Relaxed structures: R-3c Al2O3(0001) on Immm CsO(011)

4 cells of Al2O3(0001) on 4 of CsO(011), with [10-10] along [100]; the film is strained by +4.1% and +3.6% in the plane and −1.7% along its normal. The learned potential PET-MAD placed the film on the substrate, for up to three pairs of terminations. DFT then relaxed up to 6 Å on each side of the interface, with the rest of the substrate held and the rest of the film rigid, and the same atoms of each slab alone.

The interface (64 Al, 32 Cs and 128 O atoms), relaxed in r2SCAN+rVV10:
224
Lattice="-8.5614 0 0 0 -9.8374 0 0 0 50.4" pbc="T T F"
Cs -4.298 -8.258 7.676
Cs -0.017 -8.258 7.676
Cs -6.438 -3.34 7.676
Cs -2.157 -3.34 7.676
O -4.301 -5.184 8.399
O -0.02 -5.184 8.399
O -6.441 -0.266 8.399
O -2.16 -0.266 8.399
O -6.44 -9.093 9.515
O -2.159 -9.093 9.515
O -4.299 -4.174 9.515
O -0.019 -4.174 9.515
Cs -6.434 -6.08 10.158
Cs -2.153 -6.08 10.158
Cs -4.294 -1.161 10.158
Cs -0.013 -1.161 10.158
Cs -6.421 -8.94 12.62
Cs -2.14 -8.94 12.62
Cs -4.281 -4.021 12.62
Cs 0 -4.021 12.62
O -6.421 -5.927 13.256
O -2.14 -5.927 13.256
O -4.281 -1.008 13.256
O 0 -1.008 13.256
O -6.421 -4.949 14.402
O -2.14 -4.949 14.402
O -4.281 -0.03 14.402
O 0 -0.03 14.402
Cs -4.281 -6.855 15.038
Cs 0 -6.855 15.038
Cs -6.421 -1.937 15.038
Cs -2.14 -1.937 15.038
Cs -4.281 -9.716 17.478
Cs 0 -9.716 17.478
Cs -6.421 -4.797 17.478
Cs -2.14 -4.797 17.478
O -4.281 -6.703 18.113
O 0 -6.703 18.113
O -6.421 -1.784 18.113
O -2.14 -1.784 18.113
O -4.281 -5.725 19.259
O 0 -5.725 19.259
O -6.421 -0.806 19.259
O -2.14 -0.806 19.259
Cs -6.421 -7.631 19.895
Cs -2.14 -7.631 19.895
Cs -4.281 -2.712 19.895
Cs 0 -2.712 19.895
Cs -4.074 -5.566 22.346
Cs -6.462 -0.677 22.372
Cs -8.362 -5.625 22.701
Cs -2.17 -0.694 22.73
O -6.134 -7.483 22.768
O -4.37 -2.579 22.762
O -6.074 -6.501 23.885
O -4.444 -1.62 23.897
O -1.768 -6.738 24.409
O -0.092 -1.792 24.353
Cs -7.864 -8.587 25.095
Cs -4.044 -8.286 25.096
Cs -2.61 -3.646 25.061
Cs -6.455 -3.47 25.091
O -1.029 -1.209 25.347
O -0.828 -6.075 25.352
Al -0.923 -6.28 27.128
Al -0.876 -1.378 27.124
O -3.704 -9.618 27.739
O -6.677 -9.537 27.744
O -0.842 -9.543 27.728
O -8.051 -7.166 27.738
O -2.369 -7.122 27.713
O -3.68 -4.704 27.727
O -0.843 -4.614 27.734
O -8.011 -2.259 27.712
O -2.337 -2.196 27.737
O -5.142 -7.066 27.762
O -6.656 -4.618 27.769
O -5.135 -2.148 27.757
Al -5.168 -8.768 28.279
Al -5.13 -3.847 28.27
Al -2.275 -8.767 28.52
Al -6.646 -6.29 28.478
Al -6.633 -1.367 28.484
Al -2.266 -3.844 28.552
Al -3.698 -6.285 28.744
Al -3.69 -1.362 28.728
Al -8.076 -8.768 28.791
Al -8.061 -3.847 28.775
O -3.736 -8 29.776
O -6.528 -7.828 29.803
O -5.241 -5.386 29.767
O -3.74 -3.086 29.764
O -6.529 -2.896 29.813
O -5.255 -0.462 29.759
O -1.024 -8.017 29.855
O -7.887 -5.559 29.864
O -2.318 -5.338 29.86
O -1.018 -3.098 29.863
O -7.894 -0.638 29.858
O -2.322 -0.419 29.858
Al -0.894 -6.3 30.634
Al -0.899 -1.379 30.634
Al -5.155 -8.736 30.807
Al -5.159 -3.816 30.805
Al -6.636 -6.276 31.141
Al -6.64 -1.36 31.142
Al -2.279 -8.777 31.159
Al -2.275 -3.861 31.173
O -0.885 -9.714 31.994
O -6.468 -9.499 31.994
O -3.862 -9.504 31.991
O -5.165 -7.254 31.994
O -8.143 -7.044 31.991
O -2.187 -7.04 31.994
O -0.885 -4.795 31.994
O -6.468 -4.58 31.994
O -3.862 -4.585 31.991
O -5.165 -2.336 31.994
O -8.143 -2.126 31.991
O -2.187 -2.121 31.994
Al -8.017 -8.751 32.795
Al -3.736 -6.292 32.795
Al -8.017 -3.833 32.795
Al -3.736 -1.373 32.795
Al -5.167 -8.749 33.316
Al -0.886 -6.29 33.316
Al -5.167 -3.831 33.316
Al -0.886 -1.371 33.316
O -6.717 -8.002 34.117
O -0.761 -8 34.118
O -3.736 -7.789 34.116
O -5.042 -5.541 34.118
O -2.436 -5.542 34.117
O -8.017 -5.33 34.116
O -6.717 -3.083 34.117
O -0.761 -3.082 34.118
O -3.736 -2.87 34.116
O -5.042 -0.622 34.118
O -2.436 -0.624 34.117
O -8.017 -0.411 34.116
Al -2.309 -8.751 34.918
Al -6.59 -6.291 34.918
Al -2.309 -3.832 34.918
Al -6.59 -1.373 34.918
Al -8.02 -8.752 35.44
Al -3.739 -6.292 35.44
Al -8.02 -3.833 35.44
Al -3.739 -1.373 35.44
O -6.592 -9.714 36.24
O -3.614 -9.499 36.241
O -1.008 -9.504 36.238
O -2.312 -7.254 36.24
O -7.895 -7.04 36.241
O -5.289 -7.044 36.238
O -6.592 -4.795 36.24
O -3.614 -4.58 36.241
O -1.008 -4.585 36.238
O -2.312 -2.336 36.24
O -7.895 -2.121 36.241
O -5.289 -2.126 36.238
Al -5.163 -8.751 37.041
Al -0.882 -6.292 37.041
Al -5.163 -3.833 37.041
Al -0.882 -1.373 37.041
Al -2.313 -8.749 37.563
Al -6.594 -6.29 37.563
Al -2.313 -3.831 37.563
Al -6.594 -1.371 37.563
O -6.469 -8 38.364
O -3.863 -8.002 38.363
O -0.882 -7.789 38.363
O -8.144 -5.542 38.363
O -2.188 -5.541 38.364
O -5.163 -5.33 38.363
O -6.469 -3.082 38.364
O -3.863 -3.083 38.363
O -0.882 -2.87 38.363
O -8.144 -0.624 38.363
O -2.188 -0.622 38.364
O -5.163 -0.411 38.363
Al -8.017 -8.751 39.179
Al -3.736 -6.291 39.179
Al -8.017 -3.832 39.179
Al -3.736 -1.373 39.179
Al -5.168 -8.752 39.651
Al -0.887 -6.292 39.651
Al -5.168 -3.833 39.651
Al -0.887 -1.374 39.651
O -3.753 -9.688 40.512
O -6.69 -9.503 40.512
O -0.778 -9.526 40.515
O -8.034 -7.229 40.512
O -5.059 -7.066 40.515
O -2.409 -7.044 40.512
O -3.753 -4.77 40.512
O -6.69 -4.585 40.512
O -0.778 -4.607 40.515
O -8.034 -2.31 40.512
O -5.059 -2.148 40.515
O -2.409 -2.125 40.512
Al -2.312 -8.748 41.507
Al -6.593 -6.288 41.507
Al -2.312 -3.829 41.507
Al -6.593 -1.369 41.507
Al -8.023 -8.747 41.79
Al -3.742 -6.288 41.79
Al -8.023 -3.829 41.79
Al -3.742 -1.369 41.79
O -0.929 -7.999 42.605
O -6.635 -7.858 42.606
O -3.659 -7.93 42.608
O -7.94 -5.471 42.608
O -5.209 -5.539 42.605
O -2.355 -5.399 42.606
O -0.929 -3.08 42.605
O -3.659 -3.011 42.608
O -6.635 -2.94 42.606
O -7.94 -0.552 42.608
O -5.209 -0.621 42.605
O -2.355 -0.48 42.606
Al -5.168 -8.745 42.72
Al -0.887 -6.285 42.72
Al -5.168 -3.826 42.72
Al -0.887 -1.367 42.72

The strained slab of R-3c Al2O3(0001) alone (64 Al and 96 O atoms), relaxed in r2SCAN+rVV10:
160
Lattice="-8.5614 0 0 0 -9.8374 0 0 0 28.8" pbc="T T F"
Al -5.147 -8.79 6.937
Al -0.866 -6.331 6.936
Al -5.147 -3.872 6.936
Al -0.867 -1.412 6.936
O -3.677 -9.677 6.969
O -6.658 -9.606 6.967
O -0.826 -9.534 6.969
O -7.958 -7.217 6.969
O -5.106 -7.075 6.969
O -2.377 -7.146 6.967
O -3.677 -4.758 6.969
O -6.657 -4.687 6.967
O -0.826 -4.616 6.969
O -7.958 -2.298 6.969
O -5.106 -2.156 6.969
O -2.378 -2.227 6.966
Al -2.293 -8.787 7.774
Al -6.573 -6.328 7.774
Al -2.292 -3.867 7.774
Al -6.573 -1.409 7.774
Al -8.002 -8.786 8.052
Al -3.721 -6.327 8.052
Al -8.001 -3.868 8.052
Al -3.721 -1.408 8.053
O -3.627 -8.032 9.063
O -0.977 -8.004 9.06
O -6.559 -7.844 9.064
O -7.907 -5.573 9.063
O -5.258 -5.545 9.06
O -2.277 -5.384 9.063
O -3.627 -3.114 9.063
O -0.977 -3.086 9.06
O -6.558 -2.926 9.063
O -7.907 -0.654 9.063
O -5.258 -0.625 9.059
O -2.277 -0.466 9.063
Al -5.146 -8.781 9.935
Al -0.866 -6.322 9.935
Al -5.146 -3.863 9.935
Al -0.866 -1.403 9.935
Al -2.297 -8.782 10.389
Al -6.577 -6.323 10.389
Al -2.296 -3.864 10.389
Al -6.577 -1.404 10.389
O -0.868 -9.744 11.216
O -6.451 -9.529 11.216
O -3.846 -9.534 11.213
O -5.149 -7.285 11.216
O -8.127 -7.074 11.213
O -2.171 -7.07 11.216
O -0.868 -4.825 11.216
O -6.451 -4.611 11.216
O -3.846 -4.615 11.213
O -5.149 -2.366 11.216
O -8.127 -2.156 11.213
O -2.171 -2.151 11.216
Al -8 -8.782 12.016
Al -3.72 -6.322 12.016
Al -8 -3.863 12.016
Al -3.72 -1.404 12.016
Al -5.15 -8.78 12.538
Al -0.87 -6.32 12.538
Al -5.15 -3.861 12.538
Al -0.87 -1.402 12.538
O -6.7 -8.032 13.339
O -0.745 -8.03 13.339
O -3.72 -7.819 13.338
O -5.026 -5.571 13.339
O -2.42 -5.572 13.339
O -8.001 -5.36 13.338
O -6.7 -3.113 13.339
O -0.745 -3.112 13.339
O -3.72 -2.9 13.338
O -5.026 -0.652 13.339
O -2.42 -0.654 13.339
O -8.001 -0.441 13.338
Al -2.293 -8.781 14.139
Al -6.574 -6.322 14.139
Al -2.293 -3.862 14.139
Al -6.574 -1.403 14.139
Al -8.004 -8.782 14.661
Al -3.723 -6.322 14.661
Al -8.004 -3.863 14.661
Al -3.723 -1.404 14.661
O -6.576 -9.744 15.462
O -3.598 -9.529 15.462
O -0.992 -9.534 15.459
O -2.295 -7.285 15.462
O -7.878 -7.07 15.462
O -5.273 -7.074 15.459
O -6.576 -4.825 15.462
O -3.598 -4.611 15.462
O -0.992 -4.615 15.459
O -2.295 -2.366 15.462
O -7.878 -2.151 15.462
O -5.273 -2.156 15.459
Al -5.146 -8.782 16.263
Al -0.866 -6.322 16.263
Al -5.146 -3.863 16.263
Al -0.866 -1.404 16.263
Al -2.297 -8.78 16.784
Al -6.577 -6.32 16.784
Al -2.297 -3.861 16.784
Al -6.577 -1.402 16.784
O -6.452 -8.03 17.586
O -3.847 -8.032 17.585
O -0.866 -7.819 17.584
O -8.127 -5.572 17.585
O -2.172 -5.571 17.586
O -5.147 -5.36 17.584
O -6.452 -3.112 17.586
O -3.847 -3.113 17.585
O -0.866 -2.9 17.584
O -8.127 -0.654 17.585
O -2.172 -0.652 17.586
O -5.147 -0.441 17.584
Al -8.001 -8.781 18.401
Al -3.72 -6.321 18.401
Al -8.001 -3.862 18.401
Al -3.72 -1.403 18.401
Al -5.152 -8.782 18.873
Al -0.871 -6.322 18.873
Al -5.152 -3.863 18.873
Al -0.871 -1.404 18.873
O -3.737 -9.719 19.734
O -0.762 -9.556 19.737
O -6.673 -9.533 19.733
O -8.017 -7.259 19.734
O -5.042 -7.096 19.737
O -2.393 -7.074 19.733
O -3.737 -4.8 19.734
O -6.673 -4.615 19.733
O -0.762 -4.637 19.737
O -8.017 -2.341 19.734
O -5.042 -2.178 19.737
O -2.393 -2.155 19.733
Al -2.296 -8.778 20.729
Al -6.576 -6.318 20.729
Al -2.296 -3.859 20.729
Al -6.576 -1.4 20.729
Al -8.007 -8.778 21.012
Al -3.726 -6.318 21.012
Al -8.007 -3.859 21.012
Al -3.726 -1.399 21.012
O -3.643 -7.96 21.829
O -0.912 -8.029 21.827
O -6.619 -7.888 21.828
O -5.193 -5.569 21.827
O -7.923 -5.501 21.829
O -2.338 -5.429 21.828
O -0.912 -3.11 21.827
O -6.619 -2.97 21.828
O -3.643 -3.042 21.829
O -5.193 -0.651 21.827
O -7.923 -0.582 21.829
O -2.338 -0.51 21.828
Al -5.152 -8.775 21.942
Al -0.871 -6.316 21.942
Al -5.152 -3.856 21.942
Al -0.871 -1.397 21.942
